Relaxed structures: I4/mmm Ba2SnO4(001) on I-4 InPS4(100)

6 cells of Ba2SnO4(001) on 2 of InPS4(100), with [1-10] along [010]; the film is strained by +3.0% and −3.8% in the plane and +0.6% along its normal. The learned potential PET-MAD placed the film on the substrate, for up to three pairs of terminations. DFT then relaxed up to 6 Å on each side of the interface, with the rest of the substrate held and the rest of the film rigid, and the same atoms of each slab alone.

The interface (36 Ba, 14 In, 72 O, 14 P, 56 S and 18 Sn atoms), relaxed in r2SCAN+rVV10:
210
Lattice="5.6373 0 0 0 18.1162 0 0 0 53.76" pbc="T T F"
S 3.793 7.943 7.003
S 3.793 17.001 7.003
S 1.341 5.667 7.158
S 1.341 14.725 7.158
P 2.586 6.724 8.16
P 2.586 15.782 8.16
In 5.181 8.206 9.005
In 5.181 17.264 9.005
S 4.073 5.721 9.316
S 4.073 14.779 9.316
S 1.815 7.907 9.715
S 1.815 16.965 9.715
S 1.068 3.353 9.818
S 1.068 12.412 9.818
S 4.233 1.204 10.078
S 4.233 10.263 10.078
P 5.627 2.244 11.159
In 2.818 4.534 11.161
P 5.627 11.303 11.159
In 2.818 13.592 11.161
S 1.331 1.145 12.234
S 1.331 10.203 12.234
S 4.546 3.345 12.514
S 4.546 12.403 12.514
S 3.909 7.874 12.635
S 3.909 16.932 12.635
S 1.47 5.713 12.893
S 1.47 14.771 12.893
In 0 0 13.984
P 2.819 6.794 13.984
In 0 9.058 13.984
P 2.819 15.852 13.984
S 4.167 5.713 15.075
S 4.167 14.771 15.075
S 1.728 7.874 15.332
S 1.728 16.932 15.332
S 1.091 3.345 15.454
S 1.091 12.403 15.454
S 4.289 1.184 15.712
S 4.289 10.242 15.712
P 0 2.264 16.803
In 2.819 4.529 16.803
P 0 11.323 16.803
In 2.819 13.587 16.803
S 1.349 1.184 17.893
S 1.349 10.242 17.893
S 4.546 3.345 18.151
S 4.546 12.403 18.151
S 3.909 7.874 18.273
S 3.909 16.932 18.273
S 1.47 5.713 18.53
S 1.47 14.771 18.53
In 0 0 19.621
P 2.819 6.794 19.621
In 0 9.058 19.621
P 2.819 15.852 19.621
S 4.167 5.713 20.712
S 4.167 14.771 20.712
S 1.727 7.884 20.971
S 1.737 16.951 20.971
S 1.058 12.496 21.088
S 1.094 3.406 21.196
S 4.285 10.27 21.295
S 4.33 1.162 21.419
P 0.005 11.327 22.41
P 0.025 2.257 22.526
In 2.854 4.583 22.523
In 2.821 13.593 22.471
S 1.402 10.266 23.45
S 1.406 1.191 23.602
S 3.892 7.957 23.696
S 4.55 12.372 23.796
S 4.563 3.349 23.877
S 3.777 16.947 24.107
S 1.492 14.734 24.289
S 1.664 5.748 24.439
In 0.46 8.214 24.617
In 0.448 17.281 24.746
P 3.176 6.952 25.38
P 2.972 15.611 25.534
S 4.178 14.396 26.43
S 4.532 6.184 26.547
S 2.041 8.294 26.494
S 1.726 16.749 26.788
O 5.501 0.555 29.294
O 2.668 3.512 29.329
O 5.523 6.552 29.331
O 2.667 9.535 29.29
Ba 2.672 12.633 29.35
O 5.489 12.641 29.292
O 2.672 15.573 29.308
Ba 2.683 0.582 29.414
Ba 5.491 3.539 29.401
Ba 2.669 6.526 29.415
Ba 5.482 9.532 29.396
Ba 5.473 15.588 29.395
Sn 5.494 0.513 31.349
Sn 2.669 9.575 31.341
O 1.259 11.081 31.315
O 4.081 11.08 31.311
Sn 5.488 12.592 31.332
O 1.266 17.128 31.339
O 4.079 17.125 31.332
O 1.265 2.023 31.378
O 4.09 2.026 31.37
Sn 2.674 3.534 31.371
O 1.263 5.038 31.378
O 4.086 5.04 31.363
Sn 5.493 6.551 31.374
O 1.256 8.072 31.377
O 4.081 8.062 31.358
O 1.259 14.108 31.367
O 4.07 14.103 31.363
Sn 2.666 15.62 31.36
Ba 2.674 0.509 33.318
Ba 5.492 3.529 33.321
Ba 2.673 6.557 33.321
Ba 5.488 9.589 33.309
Ba 2.669 12.581 33.299
Ba 5.487 15.618 33.312
O 5.489 0.49 33.427
O 2.679 3.535 33.442
O 5.487 6.551 33.442
O 2.675 9.604 33.419
O 5.486 12.568 33.411
O 2.671 15.636 33.431
O 2.671 0.514 35.947
O 5.49 3.534 35.947
O 2.671 6.553 35.947
O 5.49 9.572 35.947
O 2.671 12.592 35.947
O 5.49 15.611 35.947
Ba 5.49 0.516 36.065
Ba 2.672 3.535 36.065
Ba 5.49 6.554 36.065
Ba 2.672 9.574 36.065
Ba 5.49 12.593 36.065
Ba 2.672 15.612 36.065
Sn 2.671 0.514 38.025
O 1.262 2.024 38.025
O 4.081 2.024 38.025
Sn 5.49 3.533 38.025
O 1.262 5.043 38.025
O 4.08 5.043 38.025
Sn 2.671 6.553 38.025
O 1.262 8.062 38.025
O 4.081 8.062 38.025
Sn 5.49 9.572 38.025
O 1.262 11.082 38.025
O 4.08 11.082 38.025
Sn 2.671 12.592 38.025
O 1.262 14.101 38.025
O 4.081 14.101 38.025
Sn 5.49 15.611 38.025
O 1.262 17.12 38.025
O 4.08 17.12 38.025
Ba 5.49 0.516 39.985
Ba 2.671 3.535 39.985
Ba 5.49 6.554 39.985
Ba 2.671 9.574 39.985
Ba 5.49 12.593 39.985
Ba 2.671 15.612 39.985
O 2.671 0.515 40.104
O 5.49 3.534 40.104
O 2.671 6.553 40.104
O 5.49 9.573 40.104
O 2.671 12.592 40.104
O 5.49 15.611 40.104
O 5.491 0.517 42.618
O 2.672 3.537 42.618
O 5.491 6.556 42.618
O 2.672 9.576 42.618
O 5.491 12.595 42.618
O 2.672 15.614 42.618
Ba 2.67 0.515 42.738
Ba 5.489 3.535 42.738
Ba 2.67 6.554 42.738
Ba 5.489 9.573 42.738
Ba 2.67 12.593 42.738
Ba 5.489 15.612 42.738
Sn 5.489 0.515 44.692
O 1.262 2.026 44.691
O 4.079 2.024 44.689
Sn 2.671 3.535 44.692
O 1.261 5.044 44.689
O 4.081 5.045 44.691
Sn 5.489 6.554 44.692
O 1.262 8.065 44.691
O 4.079 8.063 44.689
Sn 2.671 9.574 44.692
O 1.261 11.082 44.689
O 4.081 11.084 44.691
Sn 5.489 12.593 44.692
O 1.262 14.103 44.691
O 4.079 14.102 44.689
Sn 2.671 15.612 44.692
O 1.261 17.121 44.689
O 4.081 17.123 44.691
Ba 2.674 0.517 46.646
Ba 5.493 3.536 46.646
Ba 2.674 6.556 46.646
Ba 5.493 9.575 46.646
Ba 2.674 12.594 46.646
Ba 5.493 15.614 46.646
O 5.491 0.514 46.737
O 2.672 3.534 46.737
O 5.491 6.553 46.737
O 2.672 9.573 46.737
O 5.491 12.592 46.737
O 2.672 15.611 46.737

The strained slab of I4/mmm Ba2SnO4(001) alone (36 Ba, 72 O and 18 Sn atoms), relaxed in r2SCAN+rVV10:
126
Lattice="5.6373 0 0 0 18.1162 0 0 0 30.72" pbc="T T F"
O 5.487 0.501 6.644
O 2.67 3.535 6.642
O 5.487 6.544 6.643
O 2.671 9.576 6.644
O 5.488 12.576 6.642
O 2.671 15.62 6.643
Ba 2.67 0.509 6.748
Ba 5.489 3.535 6.748
Ba 2.671 6.55 6.748
Ba 5.488 9.574 6.749
Ba 2.67 12.583 6.748
Ba 5.488 15.616 6.748
Sn 5.489 0.511 8.689
O 1.261 2.02 8.687
O 4.08 2.021 8.688
Sn 2.67 3.53 8.687
O 1.259 5.039 8.692
O 4.078 5.041 8.694
Sn 5.488 6.55 8.687
O 1.261 8.059 8.688
O 4.08 8.06 8.689
Sn 2.67 9.569 8.689
O 1.261 11.079 8.696
O 4.079 11.079 8.697
Sn 5.488 12.589 8.687
O 1.26 14.099 8.683
O 4.079 14.098 8.684
Sn 2.67 15.608 8.687
O 1.261 17.118 8.697
O 4.079 17.117 8.698
Ba 2.67 0.514 10.652
Ba 5.488 3.531 10.651
Ba 2.669 6.551 10.652
Ba 5.488 9.57 10.652
Ba 2.67 12.593 10.651
Ba 5.488 15.607 10.651
O 5.489 0.516 10.764
O 2.669 3.527 10.763
O 5.489 6.552 10.763
O 2.669 9.564 10.764
O 5.489 12.595 10.763
O 2.669 15.599 10.763
O 2.669 0.511 13.282
O 5.487 3.53 13.282
O 2.669 6.55 13.282
O 5.487 9.569 13.282
O 2.669 12.588 13.282
O 5.487 15.608 13.282
Ba 5.488 0.512 13.4
Ba 2.669 3.532 13.4
Ba 5.488 6.551 13.4
Ba 2.669 9.571 13.4
Ba 5.488 12.59 13.4
Ba 2.669 15.609 13.4
Sn 2.669 0.511 15.361
O 1.26 2.02 15.36
O 4.078 2.02 15.361
Sn 5.488 3.53 15.361
O 1.26 5.04 15.361
O 4.078 5.04 15.36
Sn 2.669 6.55 15.361
O 1.26 8.059 15.36
O 4.078 8.059 15.361
Sn 5.488 9.569 15.361
O 1.26 11.078 15.361
O 4.078 11.078 15.36
Sn 2.669 12.588 15.361
O 1.26 14.098 15.36
O 4.078 14.098 15.361
Sn 5.488 15.608 15.361
O 1.26 17.117 15.361
O 4.078 17.117 15.36
Ba 5.488 0.512 17.32
Ba 2.669 3.532 17.32
Ba 5.488 6.551 17.32
Ba 2.669 9.57 17.32
Ba 5.488 12.59 17.32
Ba 2.669 15.609 17.32
O 2.669 0.511 17.44
O 5.487 3.531 17.44
O 2.669 6.55 17.44
O 5.487 9.57 17.44
O 2.669 12.589 17.44
O 5.487 15.608 17.44
O 5.489 0.514 19.953
O 2.67 3.534 19.953
O 5.489 6.553 19.953
O 2.67 9.572 19.953
O 5.489 12.592 19.953
O 2.67 15.611 19.953
Ba 2.668 0.512 20.073
Ba 5.486 3.531 20.073
Ba 2.668 6.551 20.073
Ba 5.486 9.57 20.073
Ba 2.668 12.59 20.073
Ba 5.486 15.609 20.073
Sn 5.487 0.512 22.028
O 1.26 2.022 22.026
O 4.077 2.021 22.025
Sn 2.668 3.532 22.028
O 1.258 5.04 22.025
O 4.079 5.042 22.026
Sn 5.487 6.551 22.028
O 1.26 8.061 22.026
O 4.077 8.06 22.025
Sn 2.668 9.57 22.028
O 1.258 11.079 22.025
O 4.079 11.081 22.026
Sn 5.487 12.59 22.028
O 1.26 14.1 22.026
O 4.077 14.099 22.025
Sn 2.668 15.609 22.028
O 1.258 17.118 22.025
O 4.079 17.119 22.026
Ba 2.672 0.514 23.982
Ba 5.49 3.533 23.982
Ba 2.672 6.553 23.982
Ba 5.49 9.572 23.982
Ba 2.672 12.591 23.982
Ba 5.49 15.611 23.982
O 5.489 0.511 24.073
O 2.67 3.531 24.073
O 5.489 6.55 24.073
O 2.67 9.569 24.073
O 5.489 12.589 24.073
O 2.67 15.608 24.073
